Relaxed crystal structures

MgNiB (P6222), relaxed in r2SCAN:
{"group": "P6_222", "cell": {"a": 5.02, "c": 9.191}, "sites": [["Mg", "3a", 0, 0, 0], ["Mg", "3d", 0.5, 0, 0.5], ["Ni", "6f", 0.5, 0, 0.207], ["B", "6i", 0.4006, 0.8012, 0]]}

MgNi2B2 (Cmmm), relaxed in r2SCAN:
{"group": "Cmmm", "cell": {"a": 2.951, "b": 11.929, "c": 2.813}, "sites": [["Mg", "2a", 0, 0, 0], ["Ni", "4j", 0, 0.3415, 0.5], ["B", "4i", 0, 0.2083, 0]]}

Mg2Ni (P6222), relaxed in r2SCAN:
{"group": "P6_222", "cell": {"a": 5.152, "c": 13.094}, "sites": [["Ni", "3b", 0, 0, 0.5], ["Ni", "3d", 0.5, 0, 0.5], ["Mg", "6f", 0.5, 0, 0.1157], ["Mg", "6i", 0.1644, 0.3288, 0]]}

LaNi4B4 (P42/n), relaxed in r2SCAN:
{"group": "P4_2/n", "origin": 2, "cell": {"a": 7.323, "c": 3.661}, "sites": [["La", "2a", 0.25, 0.25, 0.25], ["Ni", "8g", 0.6528, 0.1045, 0.1626], ["B", "8g", 0.5404, 0.0802, 0.6604]]}

YNi2B2 (C2/c), no spin, relaxed in r2SCAN:
{"group": "C2/c", "cell": {"a": 8.372, "b": 5.286, "c": 6.796, "beta": 126.97}, "sites": [["Y", "4e", 0, 0.1181, 0.25], ["Ni", "8f", 0.625, 0.094, 0.2005], ["B", "8f", 0.6708, 0.1742, 0.5265]]}

LaMgNi4B4 (C2), relaxed in r2SCAN:
{"group": "C2", "cell": {"a": 8.44, "b": 5.26, "c": 6.892, "beta": 127.69}, "sites": [["La", "2a", 0, 0.12, 0], ["Mg", "2b", 0, 0.8804, 0.5], ["Ni", "4c", 0.6245, 0.086, 0.9467], ["Ni", "4c", 0.3757, 0.9056, 0.5438], ["B", "4c", 0.681, 0.1471, 0.2802], ["B", "4c", 0.3335, 0.8093, 0.2315]]}

MgNiB (Pnma), relaxed in PBE:
{"group": "Pnma", "cell": {"a": 5.952, "b": 3.414, "c": 6.639}, "sites": [["Mg", "4c", 0.0186, 0.25, 0.6759], ["Ni", "4c", 0.1465, 0.25, 0.0509], ["B", "4c", 0.7979, 0.25, 0.109]]}
